Relaxed structures from a DFT study of the aqueous equilibrium [Cu(H2O)6]²⁺ + I⁻ ⇌ [CuI(H2O)4]⁺ + 2 H2O

They can include metastable forms and fragments. Learned potentials proposed many of the starting structures.

A dissolved species (1 Cu, 8 H, 1 I and 4 O atoms, charge +1, doublet), relaxed in B3LYP-D4 in a continuum of water:
14
pbc="F F F"
Cu 0.543 -0.106 -0.072
I 2.258 -2.083 -0.284
O 0.696 -0.104 1.935
O 0.566 0.212 -2.059
O -1.536 -0.97 -0.131
O -0.236 1.817 0.122
H -2.114 -0.608 0.561
H -0.101 2.387 -0.653
H 0.952 -0.961 2.318
H -0.312 0.445 -2.409
H 0.86 -0.556 -2.58
H -1.565 -1.931 0.003
H -0.137 0.143 2.375
H 0.126 2.315 0.875

A dissolved species (1 Cu, 10 H, 1 I and 5 O atoms, charge +1, doublet), relaxed in B3LYP-D4 in a continuum of water:
17
pbc="F F F"
Cu -0.079 -0.086 0.289
I -0.136 -0.828 2.835
O -0.02 0.573 -1.697
O 2.194 0.584 0.213
O -0.754 1.778 0.749
O 0.485 -1.944 -0.335
O -2.303 -0.662 -0.304
H 2.637 0.45 1.066
H 1.357 -1.928 -0.767
H -2.931 -0.29 0.336
H -0.76 0.2 -2.204
H -0.389 2.446 0.143
H 2.288 1.533 0.037
H -2.425 -1.622 -0.23
H -0.524 2.08 1.644
H 0.576 -2.581 0.395
H 0.783 0.299 -2.171

A dissolved species (1 Cu, 6 H, 1 I and 3 O atoms, charge +1, doublet), relaxed in B3LYP-D4 in a continuum of water:
11
pbc="F F F"
Cu -0.051 0.156 -0.403
I -1.239 1.053 -2.535
O 0.711 -0.545 1.353
O 0.356 1.991 0.245
O -0.043 -1.71 -1.084
H -0.333 -2.388 -0.446
H 0.556 -1.481 1.563
H -0.16 2.71 -0.162
H 0.468 -0.05 2.154
H 0.298 2.129 1.207
H -0.563 -1.865 -1.892

A dissolved species (1 Cu, 10 H, 1 I and 5 O atoms, charge +1, doublet), relaxed in B3LYP-D4 in a continuum of water:
17
pbc="F F F"
Cu 0.191 -0.173 -0.118
I 2.21 -1.43 -1.298
O -1.415 0.795 0.826
O 0.892 -0.541 1.761
O -1.174 -2.086 0.086
O -0.71 0.319 -1.881
O 1.206 1.965 -0.15
H -1.164 1.189 1.678
H -1.774 1.529 0.3
H 1.852 -0.695 1.797
H 0.491 -1.347 2.131
H -2.101 -1.894 -0.129
H -0.928 -2.807 -0.515
H -0.386 1.174 -2.214
H -0.533 -0.316 -2.596
H 1.2 2.391 0.721
H 2.143 1.927 -0.397

A dissolved species with 12 outer waters (1 Cu, 34 H, 1 I and 17 O atoms, charge +1, doublet), relaxed in B3LYP-D4 in a continuum of water:
53
pbc="F F F"
Cu -0.031 -0.693 -0.008
I 0.056 -1.548 2.567
O -0.043 0.028 -1.997
O 2.249 0.452 0.044
O -0.818 1.048 0.612
O 0.735 -2.391 -0.723
O -2.225 -1.592 -0.395
H 2.523 0.537 0.982
H 1.703 -2.28 -0.908
H -2.833 -1.006 0.109
H -0.867 -0.269 -2.459
H -0.9 1.669 -0.156
H 2.139 1.377 -0.263
H -2.344 -2.512 -0.054
H -0.254 1.544 1.272
H 0.638 -3.201 -0.163
H 0.715 -0.272 -2.569
O 1.985 -0.799 -3.571
H 2.612 -1.122 -2.883
H 2.438 -0.059 -4.004
O 2.752 0.729 2.783
H 2.282 -0.048 3.139
H 3.594 0.779 3.261
O 3.251 -1.611 -1.3
H 3.078 -0.788 -0.772
H 4.106 -1.965 -1.015
O -3.492 1.721 -1.796
H -2.653 2.209 -1.695
H -3.235 0.913 -2.291
O -0.425 4.096 4.087
H -1.051 3.6 4.638
H 0.196 4.491 4.72
O 1.654 3.202 -0.332
H 2.306 3.916 -0.388
H 1.37 3.159 0.614
O -0.72 2.656 -1.623
H 0.095 3.072 -1.262
H -0.395 1.807 -1.998
O -2.512 -0.682 -2.866
H -2.541 -1.206 -2.022
H -2.752 -1.285 -3.585
O 0.757 2.548 2.157
H 0.364 3.086 2.885
H 1.484 2.015 2.545
O -2.406 -4.206 0.39
H -1.467 -4.442 0.562
H -2.86 -4.35 1.234
O 0.327 -4.651 0.738
H 0.742 -5.48 0.452
H 0.61 -4.519 1.659
O -3.582 0.55 0.767
H -3.693 0.98 -0.113
H -2.661 0.792 0.995

A dissolved species with 12 outer waters (1 Cu, 32 H, 1 I and 16 O atoms, charge +1, doublet), relaxed in B3LYP-D4 in a continuum of water:
50
pbc="F F F"
Cu 1.125 0.823 -0.489
I 3.233 -0.815 -0.71
O 1.674 1.319 1.358
O 0.623 0.622 -2.4
O -0.64 -0.412 0.162
O 0.326 2.751 -0.625
H -0.693 -0.56 1.138
H -0.448 2.745 -1.241
H 1.789 0.564 1.995
H -0.228 1.105 -2.55
H 0.468 -0.312 -2.736
H -0.668 -1.315 -0.239
H 1.013 1.936 1.763
H -0.004 3.051 0.255
O -2.928 0.969 -0.249
H -2.13 0.384 -0.156
H -3.673 0.369 -0.403
O -0.763 -2.897 -0.954
H -1.509 -3.479 -0.745
H 0.055 -3.44 -0.848
O 0.015 -1.762 -3.356
H -0.407 -2.189 -2.577
H 0.757 -2.372 -3.58
O 1.983 -3.705 -3.723
H 2.877 -3.374 -3.9
H 1.988 -3.944 -2.77
O 3.001 0.296 5.449
H 3.001 -0.331 6.189
H 3.932 0.55 5.344
O -2.898 3.657 -4.283
H -3.492 3.148 -4.857
H -3.461 4.35 -3.904
O -2.411 1.562 2.486
H -1.908 0.748 2.71
H -2.728 1.404 1.57
O -0.822 -0.718 2.876
H 0.139 -0.749 3.107
H -1.202 -1.55 3.196
O 1.727 -4.049 -0.948
H 2.039 -4.79 -0.406
H 2.256 -3.275 -0.666
O 1.881 -0.654 3.168
H 2.323 -0.357 4.005
H 2.361 -1.444 2.873
O -1.624 2.143 -2.374
H -2.117 2.673 -3.044
H -2.277 1.767 -1.741
O -0.26 3.087 2.004
H -0.195 3.864 2.579
H -1.1 2.607 2.248
